Relaxed surfaces of Li2NiW2O8 (P-1)

Miller indices refer to the conventional cell with roughly a = 4.9 Å, b = 5.6 Å, c = 5.8 Å, alpha = 109.1°, beta = 91.5°, gamma = 115.5°. A slab's termination, or an adsorbate's site, needn't be the most stable one. Unless it was free, the lattice is the bulk crystal's, which may come from another functional.

A (01-1) slab with H2O added as an adsorbate (2 H, 8 Li, 4 Ni, 33 O and 8 W atoms), relaxed in r2SCAN+U with the first 16 atoms held:
55
Lattice="6.568 0 0 -3.0602 9.159 0 0 0 24.2229" pbc="T T F"
O 1.443 4.089 6.083
O 3.199 8.667 6.082
Li 4.99 3.622 7.181
Li 0.174 8.203 7.183
O -0.493 1.942 7.453
O 1.261 6.523 7.453
W 6.506 0.167 7.634
W 1.692 4.748 7.634
O 1.785 0.271 7.759
O 3.539 4.85 7.758
O -0.268 4.501 8.352
O 1.485 9.079 8.351
Ni 3.089 1.451 8.76
O 1.703 3.07 8.798
Ni -1.726 6.031 8.761
O 3.457 7.65 8.798
O 4.515 2.749 9.363
O -0.297 7.332 9.365
W -0.229 2.822 9.469
W 1.524 7.407 9.493
O 0.125 1.072 9.827
O 1.88 5.652 9.822
Li 3.233 4.065 10.08
Li -1.593 8.635 10.075
O 2.768 0.901 10.628
O 4.516 5.49 10.628
O 0.026 3.545 11.077
O 1.755 8.089 11.121
Li 6.099 0.359 11.642
Li 1.299 4.99 11.627
O 2.69 3.375 11.9
O -2.148 7.977 11.876
W 3.01 1.617 12.232
W -1.817 6.226 12.233
O 4.835 1.696 12.377
O 0.002 6.268 12.378
O 1.106 1.405 12.924
Ni -0.307 3.009 12.944
O 2.838 5.949 12.888
Ni 1.434 7.545 13.086
O 4.811 4.536 13.369
O -0.001 9.126 13.385
O 1.04 4.147 13.884
W 2.872 4.276 14.05
O 2.787 8.838 13.952
W -1.947 8.889 14.094
O -1.604 7.103 14.245
O 3.31 2.527 14.303
Li 4.45 0.915 14.419
Li -0.282 5.534 14.406
O 1.069 6.817 15.123
H 1.869 6.365 15.498
O 3.006 5.049 15.591
O 1.385 0.336 15.67
H 0.746 7.463 15.76

A (01-1) slab with H2O added as an adsorbate (2 H, 8 Li, 4 Ni, 33 O and 8 W atoms), relaxed in r2SCAN+U with the first 16 atoms held:
55
Lattice="6.568 0 0 -3.0602 9.159 0 0 0 24.2229" pbc="T T F"
O 1.443 4.089 6.083
O 3.199 8.667 6.082
Li 4.99 3.622 7.181
Li 0.174 8.203 7.183
O -0.493 1.942 7.453
O 1.261 6.523 7.453
W 6.506 0.167 7.634
W 1.692 4.748 7.634
O 1.785 0.271 7.759
O 3.539 4.85 7.758
O -0.268 4.501 8.352
O 1.485 9.079 8.351
Ni 3.089 1.451 8.76
O 1.703 3.07 8.798
Ni -1.726 6.031 8.761
O 3.457 7.65 8.798
O 4.517 2.752 9.364
O -0.299 7.329 9.363
W -0.229 2.826 9.492
W 1.524 7.402 9.469
O 0.126 1.072 9.821
O 1.879 5.652 9.826
Li 3.221 4.055 10.073
Li -1.581 8.646 10.078
O 2.763 0.91 10.627
O 4.522 5.482 10.628
O 0.002 3.509 11.119
O 1.778 8.125 11.077
Li 6.115 0.411 11.626
Li 1.283 4.939 11.642
O 2.668 3.397 11.875
O -2.124 7.957 11.897
W 2.999 1.646 12.231
W -1.806 6.199 12.231
O 4.818 1.688 12.376
O 0.02 6.274 12.38
O 1.086 1.37 12.887
O 2.86 5.986 12.923
Ni 1.446 7.591 12.944
Ni -0.319 2.965 13.083
O 4.813 4.548 13.384
O -0.002 9.116 13.368
O 1.036 4.255 13.944
O 2.794 8.729 13.883
W -1.942 8.859 14.049
W 2.871 4.308 14.091
O 3.213 2.523 14.245
O -1.506 7.108 14.299
Li 4.53 0.957 14.411
Li -0.35 5.504 14.397
O -0.679 2.241 15.126
H 0.123 1.787 15.493
O 1.253 0.472 15.591
O 3.134 4.916 15.667
H 5.579 2.887 15.768

A (01-1) slab with H2O added as an adsorbate (2 H, 8 Li, 4 Ni, 33 O and 8 W atoms), relaxed in r2SCAN+U with the first 16 atoms held:
55
Lattice="6.568 0 0 -3.0602 9.159 0 0 0 24.2229" pbc="T T F"
O 1.443 4.089 6.083
O 3.199 8.667 6.082
Li 4.99 3.622 7.181
Li 0.174 8.203 7.183
O -0.493 1.942 7.453
O 1.261 6.523 7.453
W 6.506 0.167 7.634
W 1.692 4.748 7.634
O 1.785 0.271 7.759
O 3.539 4.85 7.758
O -0.268 4.501 8.352
O 1.485 9.079 8.351
Ni 3.089 1.451 8.76
O 1.703 3.07 8.798
Ni -1.726 6.031 8.761
O 3.457 7.65 8.798
O 4.517 2.751 9.367
O -0.299 7.331 9.359
W -0.229 2.826 9.492
W 1.524 7.403 9.468
O 0.124 1.071 9.819
O 1.882 5.652 9.817
Li 3.232 4.06 10.08
Li -1.591 8.628 10.094
O 2.75 0.919 10.625
O 4.521 5.475 10.635
O 0.001 3.507 11.121
O 1.781 8.13 11.074
Li 6.102 0.407 11.605
Li 1.29 4.944 11.585
O 2.654 3.403 11.908
O -2.13 7.936 11.917
W 2.996 1.629 12.236
W -1.747 6.172 12.242
O 0.051 6.284 12.275
O 4.811 1.688 12.362
O 1.056 1.361 12.872
O 2.834 5.947 12.908
Ni 1.446 7.538 12.935
Ni -0.351 2.994 13.095
O 4.813 4.542 13.374
O -0.018 9.112 13.354
O 2.766 8.711 13.883
O 1.01 4.207 13.999
W 2.804 4.283 14.029
W -1.975 8.867 14.015
O 3.196 2.501 14.219
O -1.534 7.11 14.28
Li 4.509 0.928 14.393
O -0.723 2.198 15.134
Li -1.482 5.49 15.117
H 0.086 1.746 15.493
O 1.227 0.468 15.567
O 3.295 4.917 15.586
H 5.501 2.8 15.799

A (01-1) slab with NH3 added as an adsorbate (3 H, 8 Li, 1 N, 4 Ni, 32 O and 8 W atoms), relaxed in r2SCAN+U with the first 16 atoms held:
56
Lattice="6.568 0 0 -3.0602 9.159 0 0 0 24.2229" pbc="T T F"
O 1.443 4.089 6.083
O 3.199 8.667 6.082
Li 4.99 3.622 7.181
Li 0.174 8.203 7.183
O -0.493 1.942 7.453
O 1.261 6.523 7.453
W 6.506 0.167 7.634
W 1.692 4.748 7.634
O 1.785 0.271 7.759
O 3.539 4.85 7.758
O -0.268 4.501 8.352
O 1.485 9.079 8.351
Ni 3.089 1.451 8.76
O 1.703 3.07 8.798
Ni -1.726 6.031 8.761
O 3.457 7.65 8.798
O 4.518 2.756 9.37
O -0.299 7.327 9.36
W -0.227 2.831 9.496
W 1.523 7.395 9.468
O 0.134 1.072 9.814
O 1.873 5.646 9.826
Li 3.233 4.075 10.089
Li -1.576 8.639 10.076
O 2.801 0.874 10.599
O 4.506 5.542 10.655
O -0.009 3.503 11.127
O 1.771 8.102 11.087
Li 6.115 0.373 11.546
Li 1.258 4.923 11.679
O 2.699 3.363 11.871
O -2.155 8.014 11.936
W 3.034 1.609 12.197
W -1.835 6.244 12.272
O 4.851 1.626 12.377
O -0.006 6.279 12.404
O 1.118 1.317 12.776
O 2.829 5.974 12.925
Ni 1.41 7.563 12.956
Ni -0.277 2.861 13.121
O 4.797 4.565 13.404
O -0.022 9.121 13.363
O 1.048 4.222 13.922
O 2.776 8.639 13.927
W 2.886 4.294 14.095
W -2.006 8.959 14.077
Li 4.606 0.978 14.309
O 3.228 2.495 14.26
O -1.592 7.176 14.25
Li -0.378 5.455 14.432
N 0.044 1.709 14.947
H 0.776 2.362 15.227
O 3.083 4.907 15.677
H -0.471 1.557 15.817
O -1.287 9.07 15.843
H 1.616 0.74 16.302

A (01-1) slab with NH3 added as an adsorbate (3 H, 8 Li, 1 N, 4 Ni, 32 O and 8 W atoms), relaxed in r2SCAN+U with the first 16 atoms held:
56
Lattice="6.568 0 0 -3.0602 9.159 0 0 0 24.2229" pbc="T T F"
O 1.443 4.089 6.083
O 3.199 8.667 6.082
Li 4.99 3.622 7.181
Li 0.174 8.203 7.183
O -0.493 1.942 7.453
O 1.261 6.523 7.453
W 6.506 0.167 7.634
W 1.692 4.748 7.634
O 1.785 0.271 7.759
O 3.539 4.85 7.758
O -0.268 4.501 8.352
O 1.485 9.079 8.351
Ni 3.089 1.451 8.76
O 1.703 3.07 8.798
Ni -1.726 6.031 8.761
O 3.457 7.65 8.798
O 4.516 2.752 9.359
O -0.299 7.331 9.36
W -0.23 2.823 9.474
W 1.524 7.403 9.471
O 0.127 1.073 9.822
O 1.88 5.653 9.823
Li 3.225 4.048 10.098
Li -1.577 8.647 10.089
O 2.764 0.915 10.645
O 4.514 5.489 10.635
O 0.017 3.543 11.085
O 1.767 8.121 11.083
Li 6.118 0.394 11.63
Li 1.298 4.972 11.627
O 2.653 3.379 11.907
O -2.153 7.961 11.89
W -1.817 6.211 12.244
W 3.026 1.627 12.259
O 4.841 1.711 12.341
O 0.01 6.274 12.378
O 1.073 1.382 12.929
O 2.829 5.965 12.921
Ni -0.307 2.993 12.963
Ni 1.428 7.594 12.957
O 4.798 4.534 13.371
O -0.016 9.117 13.385
O 2.755 8.747 13.918
O 0.996 4.181 13.962
W 2.843 4.285 14.083
W -1.986 8.872 14.079
O 3.259 2.514 14.262
O -1.547 7.099 14.269
Li -0.418 5.437 14.457
Li 4.316 0.821 14.721
O 3.084 4.932 15.646
O 1.274 0.364 15.655
H 5.996 0.864 16.641
N 4.983 0.964 16.634
H 4.757 1.845 17.081
H 4.616 0.24 17.241

A (01-1) slab with NH3 added as an adsorbate (3 H, 8 Li, 1 N, 4 Ni, 32 O and 8 W atoms, net moment 2 μB), relaxed in r2SCAN+U with the first 16 atoms held:
56
Lattice="6.568 0 0 -3.0602 9.159 0 0 0 24.2229" pbc="T T F"
O 1.443 4.089 6.083
O 3.199 8.667 6.082
Li 4.99 3.622 7.181
Li 0.174 8.203 7.183
O -0.493 1.942 7.453
O 1.261 6.523 7.453
W 6.506 0.167 7.634
W 1.692 4.748 7.634
O 1.785 0.271 7.759
O 3.539 4.85 7.758
O -0.268 4.501 8.352
O 1.485 9.079 8.351
Ni 3.089 1.451 8.76
O 1.703 3.07 8.798
Ni -1.726 6.031 8.761
O 3.457 7.65 8.798
O 4.522 2.749 9.356
O -0.302 7.332 9.359
W -0.23 2.823 9.499
W 1.523 7.403 9.468
O 0.139 1.073 9.82
O 1.865 5.65 9.823
Li 3.219 4.066 10.053
Li -1.568 8.651 10.077
O 2.833 0.896 10.618
O 4.493 5.472 10.613
O 1.783 8.144 11.064
O -0.036 3.451 11.17
Li 1.228 4.95 11.635
Li 6.149 0.408 11.651
O 2.71 3.383 11.828
O -2.149 7.981 11.871
W 3.027 1.646 12.218
W -1.855 6.226 12.206
O -0.032 6.296 12.33
O 4.883 1.721 12.441
O 1.23 1.281 12.839
O 2.751 6.037 12.843
Ni 1.452 7.606 12.932
Ni -0.347 2.959 13.039
O 4.666 4.696 13.436
O 0.1 9.088 13.379
O 0.951 4.218 13.697
O 2.852 8.754 13.901
W 2.791 4.361 14.015
W -1.874 8.857 14.057
O 3.199 2.587 14.246
Li 4.554 0.865 14.271
Li -0.343 5.543 14.276
O -1.479 7.102 14.286
N -0.556 2.575 14.979
H -0.172 1.698 15.35
H 5.071 2.755 15.334
H 0.069 3.277 15.369
O 1.343 0.437 15.603
O 2.807 5.001 15.6

A (01-1) slab with NH3 added as an adsorbate (3 H, 8 Li, 1 N, 4 Ni, 32 O and 8 W atoms), relaxed in r2SCAN+U with the first 16 atoms held:
56
Lattice="6.568 0 0 -3.0602 9.159 0 0 0 24.2229" pbc="T T F"
O 1.443 4.089 6.083
O 3.199 8.667 6.082
Li 4.99 3.622 7.181
Li 0.174 8.203 7.183
O -0.493 1.942 7.453
O 1.261 6.523 7.453
W 6.506 0.167 7.634
W 1.692 4.748 7.634
O 1.785 0.271 7.759
O 3.539 4.85 7.758
O -0.268 4.501 8.352
O 1.485 9.079 8.351
Ni 3.089 1.451 8.76
O 1.703 3.07 8.798
Ni -1.726 6.031 8.761
O 3.457 7.65 8.798
O 4.517 2.751 9.367
O -0.298 7.331 9.363
W -0.229 2.827 9.499
W 1.525 7.402 9.47
O 0.127 1.071 9.82
O 1.879 5.653 9.828
Li 3.225 4.06 10.068
Li -1.584 8.647 10.064
O 2.756 0.912 10.626
O 4.525 5.478 10.619
O -0.001 3.489 11.134
O 1.783 8.131 11.076
Li 6.125 0.411 11.624
Li 1.278 4.928 11.648
O 2.675 3.399 11.873
O -2.123 7.966 11.877
W 2.986 1.649 12.228
W -1.796 6.216 12.214
O 4.81 1.673 12.39
O 0.032 6.285 12.36
O 1.105 1.371 12.919
O 2.874 6 12.913
Ni 1.468 7.592 12.943
Ni -0.33 2.947 13.137
O 4.822 4.557 13.365
O 0.011 9.11 13.369
O 1.066 4.291 13.936
O 2.811 8.739 13.917
W 2.905 4.325 14.084
W -1.915 8.849 14.076
Li 4.541 0.935 14.293
O 3.231 2.533 14.254
O -1.501 7.086 14.269
Li -0.337 5.528 14.358
N -0.558 2.522 15.268
H 0.169 3.187 15.522
O 1.328 0.355 15.647
H -0.223 1.654 15.694
H 5.153 2.824 15.724
O 3.165 4.926 15.664

A (01-1) slab with NH3 added as an adsorbate (3 H, 8 Li, 1 N, 4 Ni, 32 O and 8 W atoms), relaxed in r2SCAN+U with the first 16 atoms held:
56
Lattice="6.568 0 0 -3.0602 9.159 0 0 0 24.2229" pbc="T T F"
O 1.443 4.089 6.083
O 3.199 8.667 6.082
Li 4.99 3.622 7.181
Li 0.174 8.203 7.183
O -0.493 1.942 7.453
O 1.261 6.523 7.453
W 6.506 0.167 7.634
W 1.692 4.748 7.634
O 1.785 0.271 7.759
O 3.539 4.85 7.758
O -0.268 4.501 8.352
O 1.485 9.079 8.351
Ni 3.089 1.451 8.76
O 1.703 3.07 8.798
Ni -1.726 6.031 8.761
O 3.457 7.65 8.798
O 4.516 2.753 9.358
O -0.298 7.329 9.371
W -0.228 2.823 9.47
W 1.524 7.406 9.496
O 0.127 1.072 9.82
O 1.879 5.65 9.818
Li 3.217 4.043 10.082
Li -1.579 8.648 10.076
O 2.773 0.896 10.63
O 4.496 5.495 10.621
O 0.031 3.555 11.074
O 1.753 8.073 11.13
Li 6.095 0.358 11.595
Li 1.299 4.984 11.608
O 2.687 3.366 11.907
O -2.149 7.983 11.9
W 3.078 1.609 12.231
W -1.832 6.209 12.228
O 4.876 1.718 12.263
O -0.012 6.251 12.372
O 1.092 1.383 12.896
Ni -0.29 2.964 12.938
O 2.829 5.944 12.898
Ni 1.389 7.558 13.132
O 4.808 4.53 13.354
O 0 9.132 13.367
O 1.029 4.145 13.916
W 2.865 4.283 14.041
O 2.788 8.825 13.962
W -1.983 8.879 14.015
O -1.606 7.092 14.226
O 3.29 2.514 14.257
Li -0.278 5.509 14.274
Li 3.316 0.929 15.14
N 1.149 7.091 15.265
H 1.806 7.836 15.489
O 1.536 0.353 15.582
O 3.05 4.945 15.619
H 1.582 6.262 15.682
H 0.264 7.296 15.722

A (01-1) slab (8 Li, 4 Ni, 32 O and 8 W atoms), relaxed in r2SCAN+U with the first 16 atoms held:
52
Lattice="6.568 0 0 -3.0602 9.159 0 0 0 24.2229" pbc="T T F"
O 1.443 4.089 6.083
O 3.199 8.667 6.082
Li 4.99 3.622 7.181
Li 0.174 8.203 7.183
O -0.493 1.942 7.453
O 1.261 6.523 7.453
W 6.506 0.167 7.634
W 1.692 4.748 7.634
O 1.785 0.271 7.759
O 3.539 4.85 7.758
O -0.268 4.501 8.352
O 1.485 9.079 8.351
Ni 3.089 1.451 8.76
O 1.703 3.07 8.798
Ni -1.726 6.031 8.761
O 3.457 7.65 8.798
O 4.516 2.752 9.36
O -0.299 7.331 9.361
W -0.23 2.823 9.473
W 1.524 7.403 9.474
O 0.126 1.073 9.823
O 1.88 5.653 9.822
Li 3.229 4.056 10.094
Li -1.585 8.637 10.093
O 2.763 0.911 10.638
O 4.516 5.49 10.638
O 0.016 3.54 11.086
O 1.771 8.12 11.085
Li 6.117 0.396 11.63
Li 1.302 4.973 11.63
O 2.652 3.378 11.901
O -2.161 7.957 11.901
W 3.008 1.628 12.25
W -1.805 6.207 12.25
O 4.831 1.701 12.364
O 0.018 6.28 12.363
O 1.077 1.382 12.925
O 2.831 5.961 12.926
Ni -0.309 3 12.963
Ni 1.446 7.579 12.963
O 4.801 4.532 13.372
O -0.013 9.111 13.372
O 0.994 4.181 13.965
O 2.748 8.76 13.965
W 2.841 4.284 14.09
W -1.973 8.863 14.09
O 3.272 2.509 14.271
O -1.541 7.089 14.272
Li 4.361 0.83 14.538
Li -0.455 5.409 14.542
O 1.335 0.364 15.64
O 3.089 4.943 15.641
